Relaxed surfaces of CaTaZnN3 (Cc)

Miller indices refer to the conventional cell with roughly a = 10.6 Å, b = 6.0 Å, c = 5.5 Å, beta = 90.3°. A slab's termination, or an adsorbate's site, needn't be the most stable one. Unless it was free, the lattice is the bulk crystal's, which may come from another functional.

A (100) slab (4 Ca, 12 N, 4 Ta and 4 Zn atoms), relaxed in r2SCAN with the first 8 atoms held:
24
Lattice="5.384 0 0 0 6.085 0 0 0 23.8858" pbc="T T F"
N 2.476 1.275 10.959
N 5.168 4.81 10.959
Ca 0.012 1.097 11.088
Ca 2.704 4.988 11.088
Zn 2.837 2.09 12.798
Zn 0.145 3.995 12.798
N 4.838 2.139 13.116
N 2.146 3.946 13.116
N 2.141 0.913 7.843
N 4.833 5.172 7.843
Zn 0.245 0.812 7.896
Zn 2.937 5.273 7.896
N 4.754 2.2 9.056
N 2.062 3.885 9.056
Ta 2.796 2.04 9.211
Ta 0.104 4.045 9.211
N 2.049 0.834 14.381
N 4.741 5.251 14.381
Ta 0.085 1.028 14.534
Ta 2.777 5.057 14.534
N 5.117 1.83 16.225
N 2.425 4.255 16.225
Ca 2.697 1.959 16.344
Ca 0.005 4.126 16.344

A (010) slab (8 Ca, 24 N, 8 Ta and 8 Zn atoms), relaxed in r2SCAN:
48
Lattice="5.384 0 0 0.0512 10.5763 0 0 0 25.5442" pbc="T T F"
Ta 0.043 1.777 7.634
N 1.866 2.001 7.552
N 2.157 8.5 7.692
Ca 0.127 5.206 7.934
Zn 0.337 8.834 8.096
N 2.448 5.347 8.158
N 5.102 0.09 8.466
Ca 2.653 0.017 8.56
Zn 2.759 3.437 8.711
N 4.824 3.135 8.794
Ta 2.832 7.103 8.767
N 4.822 7.252 8.916
N 2.123 3.178 10.627
N 2.105 7.273 10.627
Zn 0.137 3.499 10.692
Ta 0.159 7.097 10.781
Ca 5.415 10.547 10.85
N 2.44 0.077 10.99
N 5.185 5.348 11.494
Ca 2.726 5.198 11.644
Ta 2.765 1.804 11.757
Zn 2.874 8.823 11.814
N 4.72 1.993 11.943
N 4.882 8.51 11.865
N 2.028 1.993 13.602
N 2.19 8.51 13.68
Zn 0.182 8.823 13.731
Ta 0.073 1.804 13.787
Ca 0.034 5.198 13.9
N 2.493 5.348 14.05
N 5.132 0.077 14.554
Ca 2.723 10.547 14.694
Ta 2.851 7.097 14.763
N 4.815 3.178 14.917
Zn 2.829 3.499 14.852
N 4.797 7.273 14.917
N 2.13 7.252 16.628
N 2.132 3.135 16.75
Zn 0.067 3.437 16.833
Ta 0.14 7.103 16.777
Ca 5.345 0.017 16.984
N 2.41 0.09 17.078
N 5.14 5.347 17.386
Zn 3.029 8.834 17.448
Ca 2.819 5.206 17.61
Ta 2.735 1.777 17.91
N 4.849 8.5 17.853
N 4.558 2.001 17.992

A (111) slab (6 Ca, 18 N, 6 Ta and 6 Zn atoms), relaxed in r2SCAN with the first 12 atoms held:
36
Lattice="6.101 0 0 3.0439 7.5279 0 0 0 25.9149" pbc="T T F"
Ca 7.091 4.596 11.282
N 3.934 7.022 11.726
Zn 5.022 0.287 12.042
N 2.062 2.951 12.639
Zn 4.061 3.362 12.747
N 6.879 6.416 12.944
N 5.264 1.856 13.301
Ta 4.998 6.499 13.321
Ta 0.932 2.119 13.951
N 4.352 4.872 14.067
Ca 8.173 5.188 14.528
N 1.7 0.418 14.633
Ca 1.977 1.289 7.587
N 3.723 2.768 7.938
Zn 2.289 3.904 8.591
N 6.921 2.638 9.046
N 5.148 6.986 8.978
Zn 7.041 7.007 9.318
Ta 4.986 2.671 9.391
N 8.333 5.614 9.456
Ta 4.037 5.914 10.107
N 4.446 1.092 10.337
N 4.784 4.187 10.694
Ca 2.072 1.382 10.767
Ca 4.022 0.88 15.082
N 7.073 3.279 15.533
Zn 5.143 4.207 15.776
N 4.015 2.803 16.541
Zn 4.297 7.326 16.639
N 5.692 5.884 16.655
N 8.365 7.194 16.778
Ta 2.2 2.973 17.105
Ta 7.089 6.193 17.809
N 1.712 1.319 17.888
Ca 5.524 1.789 17.915
N 7.807 4.516 18.218

A (110) slab (8 Ca, 24 N, 8 Ta and 8 Zn atoms), relaxed in r2SCAN with the first 22 atoms held:
48
Lattice="8.12 0 0 -1.014 8.0905 0 0 0 25.5687" pbc="T T F"
Ta 5.047 2.613 10.938
Ta 0.48 6.658 10.938
Zn 0.187 3.259 11.017
Zn 3.74 7.305 11.017
N 6.798 1.922 11.218
N 2.231 5.967 11.218
N 4.419 3.606 12.457
N -0.148 7.651 12.457
Zn 7.244 0.61 12.668
Ca 2.474 1.427 12.676
Zn 2.677 4.655 12.668
Ca 6.027 5.473 12.676
N 1.131 3.349 12.784
N 4.684 7.395 12.784
N 7.241 1.671 14.534
Ta 0.225 3.3 14.456
N 2.674 5.716 14.534
Ta 3.778 7.345 14.456
Ca 5.073 2.728 14.578
Ca 0.506 6.773 14.578
N 3.598 0.744 14.668
N 7.151 4.789 14.668
N 3.343 1.936 7.827
Ca 2.825 4.001 8.638
Ta 2.533 1.089 9.21
N 0.25 7.505 9.188
Ca 7.479 0.828 9.312
Ta 6.25 5.448 9.301
N 5.116 3.943 9.435
N 1.3 2.477 9.645
N 5.228 6.879 9.755
N 3.852 1.072 10.783
N 7.401 5.089 10.811
Zn 5.822 5.281 15.954
N 5.048 7.126 16.024
Zn 2.575 1.44 16.097
N 1.495 3.234 16.069
Ta 7.241 0.604 16.187
Ta 2.753 4.761 16.279
N 0.91 0.101 16.579
N 4.513 3.976 16.58
N 6.572 1.511 17.728
Zn 4.759 2.373 17.688
N 2.334 5.93 17.721
Zn 1.242 7.451 17.687
N 3.192 1.192 18.054
Ca 0.951 2.172 18.14
Ca 3.938 7.64 18.142
